Relaxed structures: P42/mnm Bi2MgO6(101) on Fm-3m HfO2(110)

1 cell of Bi2MgO6(101) on 3 of HfO2(110), with [010] along [001]; the film is strained by +4.4% and −1.9% in the plane and −1.4% along its normal. The learned potential PET-MAD placed the film on the substrate, for up to three pairs of terminations. DFT then relaxed up to 6 Å on each side of the interface, with the rest of the substrate held and the rest of the film rigid, and the same atoms of each slab alone.

The interface (24 Bi, 33 Hf, 12 Mg and 138 O atoms), relaxed in r2SCAN+rVV10:
207
Lattice="0 5.0379 0 -10.6871 0 0 0 0 60.48" pbc="T T F"
O -8.905 1.212 7.762
O -5.343 1.212 7.762
O -1.781 1.212 7.762
O -8.905 3.824 7.76
O -5.343 3.824 7.76
O -1.781 3.824 7.76
Hf -7.124 5.034 8.017
Hf -3.561 5.034 8.017
Hf 0.001 5.034 8.017
Hf -8.904 2.517 9.415
Hf -5.342 2.517 9.415
Hf -1.779 2.517 9.415
O -10.686 1.262 9.587
O -7.124 1.262 9.587
O -3.561 1.262 9.587
O -10.685 3.763 9.586
O -7.123 3.763 9.586
O -3.56 3.763 9.586
Hf -7.126 0 11.438
Hf -3.563 0 11.438
Hf -0.001 0 11.438
O -8.905 1.262 11.367
O -5.343 1.262 11.367
O -1.78 1.262 11.367
O -8.905 3.783 11.366
O -5.343 3.783 11.366
O -1.781 3.783 11.366
O -7.125 1.26 13.152
O -3.562 1.26 13.152
O 0 1.26 13.152
Hf -8.906 2.519 13.152
Hf -5.343 2.519 13.152
Hf -1.781 2.519 13.152
O -7.125 3.779 13.152
O -3.562 3.779 13.152
O 0 3.779 13.152
Hf -7.125 0 14.933
Hf -3.562 0 14.933
Hf 0 0 14.933
O -8.906 1.26 14.933
O -5.343 1.26 14.933
O -1.781 1.26 14.933
O -8.906 3.779 14.933
O -5.343 3.779 14.933
O -1.781 3.779 14.933
O -7.125 1.26 16.715
O -3.562 1.26 16.715
O 0 1.26 16.715
Hf -8.906 2.519 16.715
Hf -5.343 2.519 16.715
Hf -1.781 2.519 16.715
O -7.125 3.779 16.715
O -3.562 3.779 16.715
O 0 3.779 16.715
Hf -7.125 0 18.496
Hf -3.562 0 18.496
Hf 0 0 18.496
O -8.906 1.26 18.496
O -5.343 1.26 18.496
O -1.781 1.26 18.496
O -8.906 3.779 18.496
O -5.343 3.779 18.496
O -1.781 3.779 18.496
O -7.125 1.26 20.277
O -3.562 1.26 20.277
O 0 1.26 20.277
Hf -8.906 2.519 20.277
Hf -5.343 2.519 20.277
Hf -1.781 2.519 20.277
O -7.125 3.779 20.277
O -3.562 3.779 20.277
O 0 3.779 20.277
O -1.769 0.979 21.851
Hf -10.659 0.054 22.03
O -8.903 1.157 22.04
O -5.328 3.7 21.974
O -8.827 3.681 22.107
Hf -7.134 4.992 22.081
Hf -3.535 4.999 22.067
O -5.354 1.18 22.161
O -1.951 3.536 22.203
O -0.104 1.438 23.729
O -3.357 1.325 23.831
Hf -5.364 2.492 23.774
O -10.654 3.92 23.833
O -7.255 1.368 23.941
O -6.887 3.904 23.949
Hf -8.885 2.678 23.984
Hf -1.785 2.626 24.065
O -3.916 3.939 24.086
Hf -0.058 0.129 25.442
O -5.224 1.398 25.476
O -1.871 3.988 25.487
O -8.76 4.091 25.528
Hf -3.509 0.21 25.656
O -9.243 1.548 25.705
Hf -7.117 0.378 25.763
O -1.74 1.358 25.912
O -5.45 4.304 26.587
O -7.248 1.915 27.103
Mg -9.034 2.965 27.196
O -10.575 4.332 27.305
O -4.054 2.154 28.131
Bi -5.943 3.041 28.196
O -7.731 4.281 28.241
O -2.606 4.697 28.383
O -9.676 1.639 28.511
Bi -0.748 0.449 28.725
O -1.304 2.233 29.622
O -6.57 1.669 29.742
Bi -8.36 0.611 29.772
Bi -3.196 3.135 29.763
O -5.035 4.111 29.827
O -10.211 4.615 30.112
O -3.731 1.557 31.067
O -9.061 2.115 31.117
Mg -5.558 0.603 31.199
Mg -0.213 3.071 31.243
O -2.035 4.153 31.213
O -7.373 4.661 31.319
O -0.827 1.527 32.446
O -6.15 2.157 32.48
Bi -2.688 0.589 32.621
Bi -8.028 3.107 32.613
O -4.536 4.664 32.74
O -9.889 4.034 32.763
O -8.633 1.549 33.93
O -3.28 2.178 33.909
Bi -10.482 0.587 34.05
Bi -5.141 3.106 34.059
O -7.017 4.044 34.217
O -1.678 4.681 34.215
O -5.789 1.505 35.304
O -0.461 2.153 35.325
Mg -7.635 0.59 35.469
Mg -2.291 3.107 35.469
O -4.121 4.058 35.615
O -9.473 4.701 35.629
O -2.902 1.529 36.72
O -8.252 2.168 36.721
Bi -4.787 0.589 36.888
Bi -10.127 3.107 36.879
O -1.301 4.034 37.03
O -6.635 4.664 37.007
O -0.045 1.549 38.197
O -5.378 2.178 38.175
Bi -1.894 0.587 38.316
Bi -7.24 3.106 38.325
O -9.116 4.044 38.484
O -3.776 4.681 38.482
O -7.888 1.505 39.571
O -2.56 2.153 39.591
Mg -9.734 0.59 39.736
Mg -4.39 3.107 39.736
O -6.22 4.058 39.882
O -0.885 4.701 39.896
O -5 1.529 40.987
O -10.35 2.168 40.987
Bi -1.538 3.107 41.146
Bi -6.885 0.589 41.154
O -3.399 4.034 41.297
O -8.733 4.664 41.274
O -7.477 2.178 42.442
O -2.143 1.549 42.464
Bi -3.992 0.587 42.583
Bi -9.338 3.106 42.592
O -5.874 4.681 42.749
O -0.527 4.044 42.751
O -9.986 1.505 43.837
O -4.658 2.153 43.858
Mg -1.145 0.59 44.002
Mg -6.488 3.107 44.002
O -8.318 4.058 44.148
O -2.983 4.701 44.162
O -7.098 1.529 45.254
O -1.761 2.168 45.254
Bi -8.983 0.589 45.421
Bi -3.636 3.107 45.413
O -0.144 4.664 45.541
O -5.497 4.034 45.564
O -4.241 1.549 46.731
O -9.575 2.178 46.709
Bi -6.09 0.587 46.85
Bi -0.749 3.106 46.859
O -2.625 4.044 47.017
O -7.973 4.681 47.016
O -6.741 2.191 48.06
O -1.354 1.488 48.152
Mg -3.192 0.575 48.254
Mg -8.584 3.101 48.268
O -5.037 4.716 48.401
O -10.422 4.042 48.456
O -3.84 2.123 49.445
O -9.129 1.575 49.61
Bi -5.684 3.134 49.584
Bi -0.337 0.585 49.768
O -7.544 4.076 49.756
O -2.225 4.7 50.028
O -6.345 1.7 50.907
O -0.914 2.212 50.989
Bi -8.096 0.496 51.104
Bi -2.828 2.913 51.07
O -4.643 4.092 51.165
O -10.007 4.777 51.394
Mg -5.19 0.678 52.156
O -3.582 1.742 52.506
O -7.028 5.026 52.702

The strained slab of P42/mnm Bi2MgO6(101) alone (24 Bi, 12 Mg and 72 O atoms), relaxed in r2SCAN+rVV10:
108
Lattice="0 5.0379 0 -10.6871 0 0 0 0 40.32" pbc="T T F"
O -7.084 2.529 7.19
O -10.553 4.285 7.402
Mg -8.932 3.224 7.734
O -4.107 2.258 8.519
O -9.484 1.596 8.733
Bi -0.608 0.412 8.841
Bi -6.017 3.017 8.786
O -2.516 4.75 8.929
O -7.767 4.235 8.995
O -1.212 2.194 9.882
Bi -3.097 3.125 10.138
O -6.578 1.587 10.155
Bi -8.43 0.628 10.301
O -4.997 4.106 10.281
O -10.276 4.658 10.458
O -3.697 1.54 11.455
O -9.083 2.197 11.505
Mg -5.535 0.591 11.626
Mg -0.243 3.101 11.63
O -2.071 4.026 11.755
O -7.387 4.733 11.851
O -0.807 1.523 12.859
O -6.146 2.178 12.886
Bi -2.684 0.601 13.044
Bi -8.024 3.12 13.036
O -9.885 4.047 13.187
O -4.532 4.677 13.164
O -3.276 2.191 14.332
O -8.629 1.561 14.353
Bi -10.478 0.6 14.473
Bi -5.137 3.119 14.482
O -7.013 4.056 14.64
O -1.673 4.694 14.639
O -5.785 1.518 15.727
O -0.457 2.166 15.748
Mg -7.631 0.602 15.892
Mg -2.287 3.12 15.892
O -4.117 4.07 16.038
O -9.469 4.714 16.052
O -2.897 1.542 17.143
O -8.247 2.18 17.144
Bi -4.782 0.601 17.311
Bi -10.122 3.12 17.302
O -6.63 4.677 17.43
O -1.296 4.047 17.453
O -0.04 1.561 18.62
O -5.374 2.191 18.598
Bi -1.889 0.6 18.739
Bi -7.235 3.119 18.748
O -9.111 4.056 18.907
O -3.771 4.694 18.905
O -7.883 1.518 19.994
O -2.555 2.166 20.014
Mg -9.729 0.602 20.159
Mg -4.385 3.12 20.159
O -6.215 4.07 20.305
O -0.88 4.714 20.319
O -4.996 1.542 21.41
O -10.346 2.18 21.411
Bi -6.88 0.601 21.578
Bi -1.534 3.12 21.569
O -3.395 4.047 21.72
O -8.729 4.677 21.697
O -2.139 1.561 22.887
O -7.472 2.191 22.865
Bi -3.988 0.6 23.006
Bi -9.334 3.119 23.015
O -0.522 4.056 23.174
O -5.87 4.694 23.172
O -9.981 1.518 24.26
O -4.654 2.166 24.281
Mg -1.14 0.602 24.425
Mg -6.484 3.12 24.426
O -8.313 4.07 24.572
O -2.978 4.714 24.585
O -7.094 1.542 25.677
O -1.757 2.18 25.677
Bi -8.979 0.601 25.844
Bi -3.632 3.12 25.836
O -5.493 4.047 25.987
O -0.14 4.677 25.964
O -9.571 2.191 27.132
O -4.237 1.561 27.154
Bi -6.086 0.6 27.273
Bi -0.745 3.119 27.282
O -2.621 4.056 27.441
O -7.968 4.694 27.439
O -6.736 2.204 28.483
O -1.35 1.5 28.575
Mg -3.188 0.588 28.677
Mg -8.58 3.114 28.691
O -5.032 4.728 28.824
O -10.418 4.055 28.879
O -3.836 2.135 29.868
O -9.124 1.588 30.033
Bi -5.68 3.146 30.007
Bi -0.332 0.597 30.191
O -7.54 4.088 30.179
O -2.22 4.713 30.451
O -6.34 1.713 31.33
O -0.909 2.224 31.412
Bi -8.091 0.509 31.527
Bi -2.823 2.925 31.493
O -4.639 4.105 31.588
O -10.003 4.789 31.817
Mg -5.186 0.691 32.579
O -3.577 1.755 32.929
O -7.023 0 33.125

The interface (24 Bi, 33 Hf, 12 Mg and 138 O atoms), relaxed in r2SCAN+rVV10:
207
Lattice="0 5.0379 0 -10.6871 0 0 0 0 57.6" pbc="T T F"
O -8.905 1.212 6.564
O -5.343 1.212 6.564
O -1.781 1.212 6.564
O -8.905 3.824 6.562
O -5.343 3.824 6.562
O -1.781 3.824 6.562
Hf -7.124 5.034 6.819
Hf -3.561 5.034 6.819
Hf 0.001 5.034 6.819
Hf -8.904 2.517 8.217
Hf -5.342 2.517 8.217
Hf -1.779 2.517 8.217
O -10.686 1.262 8.389
O -7.124 1.262 8.389
O -3.561 1.262 8.389
O -10.685 3.763 8.388
O -7.123 3.763 8.388
O -3.56 3.763 8.388
Hf -7.126 0 10.241
Hf -3.563 0 10.241
Hf -0.001 0 10.241
O -8.905 1.262 10.169
O -5.343 1.262 10.169
O -1.78 1.262 10.169
O -8.905 3.783 10.169
O -5.343 3.783 10.169
O -1.781 3.783 10.169
O -7.125 1.26 11.954
O -3.562 1.26 11.954
O 0 1.26 11.954
Hf -8.906 2.519 11.954
Hf -5.343 2.519 11.954
Hf -1.781 2.519 11.954
O -7.125 3.779 11.954
O -3.562 3.779 11.954
O 0 3.779 11.954
Hf -7.125 0 13.736
Hf -3.562 0 13.736
Hf 0 0 13.736
O -8.906 1.26 13.736
O -5.343 1.26 13.736
O -1.781 1.26 13.736
O -8.906 3.779 13.736
O -5.343 3.779 13.736
O -1.781 3.779 13.736
O -7.125 1.26 15.517
O -3.562 1.26 15.517
O 0 1.26 15.517
Hf -8.906 2.519 15.517
Hf -5.343 2.519 15.517
Hf -1.781 2.519 15.517
O -7.125 3.779 15.517
O -3.562 3.779 15.517
O 0 3.779 15.517
Hf -7.125 0 17.298
Hf -3.562 0 17.298
Hf 0 0 17.298
O -8.906 1.26 17.298
O -5.343 1.26 17.298
O -1.781 1.26 17.298
O -8.906 3.779 17.298
O -5.343 3.779 17.298
O -1.781 3.779 17.298
O -7.125 1.26 19.079
O -3.562 1.26 19.079
O 0 1.26 19.079
Hf -8.906 2.519 19.079
Hf -5.343 2.519 19.079
Hf -1.781 2.519 19.079
O -7.125 3.779 19.079
O -3.562 3.779 19.079
O 0 3.779 19.079
Hf -0.02 0.09 20.805
O -1.831 1.238 20.795
O -8.953 1.358 20.849
O -5.509 3.848 20.841
Hf -7.186 5.017 20.835
O -5.187 1.279 20.917
O -8.982 3.859 20.919
Hf -3.553 5 20.929
O -1.442 3.701 21.081
O -3.541 3.264 22.114
O -7.113 1.209 22.488
Hf -5.432 2.586 22.628
O -0.076 1.082 22.66
Hf -8.992 2.356 22.682
Hf -1.758 2.459 22.76
O -7.313 3.692 22.774
O -3.127 0.834 22.866
O -10.57 3.544 23.404
O -5.154 4.053 24.013
Hf -6.921 0.049 24.25
O -8.789 1.236 24.336
O -5.365 1.454 24.299
O -2.59 3.437 24.591
Hf -3.697 0.235 24.653
Hf -10.381 5 24.849
O -1.48 1.021 25.006
O -8.471 4.045 25.303
O -6.155 4.855 26.27
O -0.329 3.528 26.399
O -3.76 1.271 26.459
Bi -2.116 2.514 26.454
O -9.746 0.877 26.835
Bi -8 4.991 27.141
O -3.035 3.988 27.745
Mg -4.863 0.136 27.897
O -8.308 3.197 28.01
Mg -10.204 2.459 28.052
O -1.329 1.58 28.182
O -6.727 0.838 28.529
O -5.483 3.363 29.285
O -0.086 4.062 29.275
Bi -1.994 4.98 29.313
O -3.857 0.871 29.542
O -9.214 1.483 29.652
Bi -7.345 2.438 29.704
O -2.541 3.421 30.691
O -7.963 4.093 30.788
Bi -4.378 2.478 30.863
Bi -9.865 5.006 30.946
O -1.05 0.869 31.018
O -6.251 1.563 31.225
O -10.408 3.378 32.145
O -5.081 4.026 32.166
Mg -1.567 2.462 32.31
Mg -6.911 4.98 32.31
O -8.74 0.892 32.456
O -3.406 1.536 32.47
O -7.521 3.402 33.561
O -2.184 4.04 33.562
Bi -9.406 2.461 33.729
Bi -4.059 4.98 33.72
O -0.567 1.499 33.848
O -5.92 0.869 33.871
O -4.664 3.421 35.038
O -9.998 4.051 35.016
Bi -6.513 2.46 35.157
Bi -1.172 4.979 35.166
O -3.048 0.879 35.325
O -8.395 1.516 35.323
O -1.82 3.378 36.411
O -7.179 4.026 36.432
Mg -3.666 2.462 36.577
Mg -9.009 4.98 36.577
O -0.152 0.892 36.723
O -5.504 1.536 36.736
O -9.619 3.402 37.828
O -4.282 4.04 37.828
Bi -0.817 2.461 37.995
Bi -6.157 4.98 37.987
O -8.018 0.869 38.138
O -2.665 1.499 38.115
O -6.762 3.421 39.305
O -1.409 4.051 39.283
Bi -8.611 2.46 39.424
Bi -3.27 4.979 39.433
O -5.146 0.879 39.592
O -10.494 1.516 39.59
O -3.918 3.378 40.678
O -9.277 4.026 40.699
Mg -5.764 2.462 40.843
Mg -0.42 4.98 40.843
O -2.25 0.892 40.989
O -7.602 1.536 41.003
O -1.031 3.402 42.095
O -6.381 4.04 42.095
Bi -2.915 2.461 42.262
Bi -8.256 4.98 42.254
O -10.117 0.869 42.404
O -4.764 1.499 42.382
O -3.507 4.051 43.55
O -8.861 3.421 43.572
Bi -0.023 2.46 43.691
Bi -5.369 4.979 43.7
O -7.244 0.879 43.858
O -1.905 1.516 43.857
O -6.016 3.378 44.945
O -0.689 4.026 44.966
Mg -7.863 2.462 45.11
Mg -2.519 4.98 45.11
O -4.348 0.892 45.256
O -9.7 1.536 45.27
O -3.115 3.392 46.329
O -8.448 4.052 46.331
Bi -4.982 2.464 46.523
Bi -10.322 4.974 46.512
O -1.501 0.865 46.648
O -6.847 1.533 46.649
Bi -2.086 2.434 47.897
O -0.267 3.472 47.898
O -5.613 3.976 47.895
Bi -7.435 5.011 47.908
O -9.303 0.927 48.105
O -3.951 1.472 48.104
O -8.171 3.54 49.186
O -2.827 3.899 49.179
O -6.354 0.937 49.458
O -1.015 1.476 49.461
Mg -9.938 2.528 49.497
Mg -4.593 4.916 49.494
Bi -7.034 2.534 50.585
Bi -1.689 4.907 50.575
O -5.444 3.587 50.957
O -0.096 3.861 50.957
O -3.414 0.641 51.096
O -8.758 1.754 51.096

The strained slab of P42/mnm Bi2MgO6(101) alone (24 Bi, 12 Mg and 72 O atoms), relaxed in r2SCAN+rVV10:
108
Lattice="0 5.0379 0 -10.6871 0 0 0 0 38.4" pbc="T T F"
O -0.638 3.136 6.813
O -5.982 4.292 6.814
O -9.317 1.042 6.961
O -3.971 1.343 6.959
Bi -7.708 0.018 7.33
Bi -2.363 2.369 7.325
Mg -4.801 0.009 8.403
Mg -10.144 2.378 8.403
O -8.378 3.437 8.442
O -3.036 3.985 8.44
O -6.577 1.018 8.737
O -1.233 1.372 8.735
O -5.445 3.45 9.809
O -0.097 3.976 9.81
O -3.788 0.937 10.023
O -9.133 1.443 10.02
Bi -7.313 2.487 10.005
Bi -1.965 4.935 9.998
O -2.558 3.384 11.266
O -7.901 4.046 11.266
Bi -4.419 2.448 11.379
Bi -9.765 4.979 11.388
O -0.953 0.853 11.586
O -6.288 1.528 11.585
O -10.381 3.371 12.633
O -5.054 4.019 12.654
Mg -1.541 2.455 12.798
Mg -6.884 4.973 12.798
O -8.713 0.885 12.944
O -3.379 1.529 12.958
O -7.494 3.395 14.049
O -2.157 4.033 14.05
Bi -9.379 2.454 14.217
Bi -4.032 4.973 14.208
O -0.54 1.492 14.336
O -5.893 0.862 14.359
O -4.637 3.414 15.526
O -9.971 4.044 15.504
Bi -6.486 2.453 15.645
Bi -1.145 4.972 15.654
O -3.021 0.872 15.813
O -8.368 1.509 15.811
O -1.793 3.371 16.9
O -7.152 4.019 16.92
Mg -3.639 2.455 17.065
Mg -8.982 4.973 17.065
O -0.125 0.885 17.211
O -5.477 1.529 17.225
O -9.592 3.395 18.316
O -4.255 4.033 18.317
Bi -0.79 2.454 18.483
Bi -6.13 4.973 18.475
O -7.991 0.862 18.626
O -2.638 1.492 18.603
O -6.735 3.414 19.793
O -1.382 4.044 19.771
Bi -8.584 2.453 19.912
Bi -3.243 4.972 19.921
O -5.119 0.872 20.08
O -10.467 1.509 20.078
O -3.891 3.371 21.166
O -9.25 4.019 21.187
Mg -5.737 2.455 21.331
Mg -0.393 4.973 21.332
O -2.223 0.885 21.477
O -7.575 1.529 21.491
O -1.004 3.395 22.583
O -6.354 4.033 22.583
Bi -8.229 4.973 22.742
Bi -2.888 2.454 22.75
O -10.09 0.862 22.893
O -4.737 1.492 22.87
O -3.48 4.044 24.038
O -8.834 3.414 24.06
Bi -10.683 2.453 24.179
Bi -5.342 4.972 24.188
O -7.217 0.872 24.346
O -1.878 1.509 24.345
O -5.989 3.371 25.433
O -0.662 4.019 25.454
Mg -7.836 2.455 25.598
Mg -2.492 4.973 25.598
O -4.321 0.885 25.744
O -9.674 1.529 25.758
O -3.088 3.386 26.817
O -8.421 4.045 26.819
Bi -4.955 2.457 27.012
Bi -10.295 4.967 27
O -1.474 0.858 27.136
O -6.82 1.526 27.137
Bi -2.059 2.427 28.385
O -0.24 3.465 28.386
O -5.586 3.969 28.383
Bi -7.408 5.004 28.396
O -9.276 0.92 28.593
O -3.924 1.465 28.593
O -8.144 3.533 29.674
O -2.8 3.892 29.667
O -6.327 0.93 29.946
O -0.988 1.47 29.949
Mg -9.912 2.521 29.985
Mg -4.566 4.909 29.982
Bi -7.007 2.527 31.073
Bi -1.662 4.9 31.063
O -5.417 3.58 31.445
O -0.069 3.854 31.445
O -3.387 0.634 31.584
O -8.731 1.747 31.584
